Relaxed structures from a DFT study of C on O's site next to F on O's site in HfO2 (P21/c); on the O site with 4 Hf at a mean 2.20 Å and the O site with 3 Hf at a mean 2.08 Å

They can include metastable forms, forms that only their symmetry keeps from distorting, and reference structures, such as a clean host or a free molecule. Many lattices were held, and may come from another functional. Learned potentials proposed many of the starting structures, and made any amorphous part.

A supercell with the defect (1 C, 1 F, 48 Hf and 94 O atoms, net moment 1 μB), relaxed in HSE06:
144
Lattice="-4.2489 10.3633 -5.2169 4.2489 10.3633 5.2169 11.0918 -5.1816 -5.2374" pbc="T T T"
Hf 7.738 5.402 -8.913
O 6.16 6.517 -7.947
O 6.624 3.835 -7.659
O 6.65 9.025 -7.736
O 8.477 11.285 -7.058
O 8.485 0.868 -7.044
O 8.483 6.047 -6.986
O 3.354 6.051 -7.041
Hf 5.051 10.106 -6.768
Hf 5.079 4.975 -6.743
Hf 7.309 2.366 -6.297
Hf 2.175 7.548 -6.309
Hf 7.31 7.559 -6.31
O -1.163 8.613 -6.064
O 9.023 -1.725 -6.045
O 3.908 3.473 -6.024
O 9.025 3.452 -6.03
O 3.901 8.619 -6.033
O 9.018 8.662 -6.028
O 10.851 -3.887 -5.371
O 5.692 11.596 -5.355
O 5.736 1.249 -5.336
O 10.847 1.26 -5.35
O 0.622 6.431 -5.334
O 5.739 6.438 -5.337
O 10.857 6.443 -5.339
O 0.616 11.617 -5.333
O 10.829 11.615 -5.335
O 6.213 3.925 -5.09
O 1.109 9.107 -5.109
O 6.213 9.107 -5.127
O 8.028 12.091 -4.497
O 8.043 1.715 -4.416
O 2.933 6.894 -4.425
O 8.038 6.923 -4.407
O -2.176 12.094 -4.415
O 2.921 12.087 -4.419
Hf 9.77 -2.386 -4.158
Hf 9.756 2.807 -4.159
Hf 4.653 2.812 -4.138
Hf -0.475 7.991 -4.145
Hf 4.65 7.985 -4.146
Hf 9.769 7.99 -4.149
Hf -0.463 13.175 -4.127
Hf 4.63 13.173 -4.135
Hf 9.77 13.162 -4.06
Hf 6.862 0.207 -3.703
Hf 11.99 0.216 -3.721
Hf 1.758 5.396 -3.698
Hf 6.873 5.4 -3.702
Hf 11.987 5.39 -3.704
Hf 1.751 10.574 -3.696
Hf 6.886 10.58 -3.713
Hf 11.997 10.586 -3.723
Hf 6.866 15.756 -3.703
O 8.579 -0.887 -3.431
O 3.474 4.307 -3.41
O 8.591 4.319 -3.432
O -1.619 9.498 -3.393
O 3.478 9.495 -3.429
O 8.602 9.507 -3.43
O 3.471 14.677 -3.427
O 8.563 14.653 -3.421
O 5.306 1.339 -2.729
O 10.388 1.31 -2.74
O 0.189 6.515 -2.728
O 5.305 6.519 -2.729
O 10.425 6.505 -2.735
O 0.192 11.701 -2.714
O 5.315 11.699 -2.743
O 10.435 11.693 -2.719
O 5.295 16.877 -2.732
O 5.787 -1.341 -2.509
O 0.671 3.835 -2.503
O 10.88 3.819 -2.515
O 5.784 3.851 -2.494
O 0.682 9.029 -2.497
O 5.794 9.03 -2.528
O 10.901 9.021 -2.514
O 0.663 14.214 -2.492
O 5.774 14.213 -2.508
O 2.512 0.876 -1.837
O 7.598 0.851 -1.813
O 7.609 6.041 -1.808
O 12.732 6.027 -1.816
O 2.501 6.056 -1.818
O 2.505 11.239 -1.816
O 7.631 11.251 -1.84
O 2.488 16.391 -1.816
Hf 4.223 10.153 -1.551
Hf 4.22 -0.217 -1.537
Hf -0.894 4.963 -1.528
Hf 4.22 4.968 -1.53
Hf 9.322 4.964 -1.54
Hf -0.894 10.146 -1.518
Hf 9.339 10.14 -1.538
Hf -0.898 15.346 -1.518
Hf 4.203 15.336 -1.533
Hf 11.416 2.304 -1.122
Hf 1.351 2.376 -1.081
Hf 6.434 2.37 -1.09
Hf 11.563 7.545 -1.099
Hf 1.325 7.556 -1.093
Hf 6.442 7.562 -1.103
Hf 1.324 12.736 -1.084
Hf 6.446 12.748 -1.102
Hf 1.307 17.971 -1.117
F 13.096 3.529 -0.863
O 8.161 3.445 -0.823
O 3.048 3.473 -0.796
O 8.164 8.636 -0.829
O 3.039 8.656 -0.813
O 3.045 13.816 -0.807
O 4.874 6.442 -0.124
O 9.985 6.428 -0.126
O 4.882 11.622 -0.132
O 0.242 3.935 0.108
O 5.353 3.926 0.113
O 10.455 3.907 0.095
O 0.24 9.108 0.116
O 5.364 9.114 0.053
O 10.469 9.098 0.095
O 0.247 14.287 0.114
O 5.354 14.287 0.104
C 0.183 19.5 0.08
O 2.074 6.89 0.779
O 7.174 6.914 0.794
O 12.295 6.893 0.785
O 2.083 12.061 0.804
O 7.192 12.092 0.773
O 2.057 17.281 0.788
Hf 3.796 7.982 1.045
Hf 8.901 7.981 1.067
Hf 3.79 13.174 1.067
Hf 6.005 5.404 1.527
Hf 6.038 10.573 1.48
O 2.605 4.316 1.815
O 2.591 9.44 1.838
O 7.754 9.511 1.767
O 2.618 14.677 1.794
O 4.425 6.526 2.489
O 4.453 11.684 2.479
O 4.963 9.033 2.602
Hf 3.439 10.202 3.61
